Relaxed crystal structures

In2SiS (I-42d), relaxed in HSE06+D3:
{"group": "I-42d", "cell": {"a": 5.885, "c": 12.068}, "sites": [["In", "8d", 0.2389, 0.25, 0.125], ["Si", "4a", 0, 0, 0], ["S", "4b", 0, 0, 0.5]]}

Ga2GeS (I-42d), relaxed in HSE06+D3:
{"group": "I-42d", "cell": {"a": 5.529, "c": 11.227}, "sites": [["Ga", "8d", 0.246, 0.25, 0.125], ["Ge", "4a", 0, 0, 0], ["S", "4b", 0, 0, 0.5]]}

Al2GeS (I-42d), relaxed in HSE06+D3:
{"group": "I-42d", "cell": {"a": 5.504, "c": 11.195}, "sites": [["Al", "8d", 0.2512, 0.25, 0.125], ["Ge", "4a", 0, 0, 0], ["S", "4b", 0, 0, 0.5]]}

Al2SiS (I-42d), relaxed in HSE06+D3:
{"group": "I-42d", "cell": {"a": 5.48, "c": 11.135}, "sites": [["Al", "8d", 0.2486, 0.25, 0.125], ["Si", "4a", 0, 0, 0], ["S", "4b", 0, 0, 0.5]]}
